Relaxed point defects in YPr2Pt2 (R-3)

Each is one defect in a periodic cell, named by the atoms that it adds and removes. Nearby atoms may have rearranged, and its site needn't be the most stable one. Unless it was free, the lattice is the bulk crystal's, which may come from another functional.

One interstitial H atom (HPr6Pt6Y3), relaxed in r2SCAN with the lattice free:
16
Lattice="-4.4347 2.5604 5.7278 -4.4347 -2.5604 -5.7278 0 -5.1208 5.7278" pbc="T T T"
Y -4.439 -2.572 -5.682
Y -4.439 -2.572 -2.314
Pr -5.468 -4.557 1.325
Pr -2.205 -2.471 1.325
Pr -5.643 -0.688 1.325
Pt -2.78 -5.741 1.693
Pt -8.012 -2.423 1.693
Pt -2.523 0.449 1.693
H -4.439 -2.572 2.91
Pt -6.354 -5.593 4.126
Pt -0.865 -2.72 4.126
Pt -6.097 0.597 4.126
Pr -3.234 -4.456 4.494
Pr -6.672 -2.673 4.494
Pr -3.409 -0.587 4.494
Y -4.439 -2.572 8.133
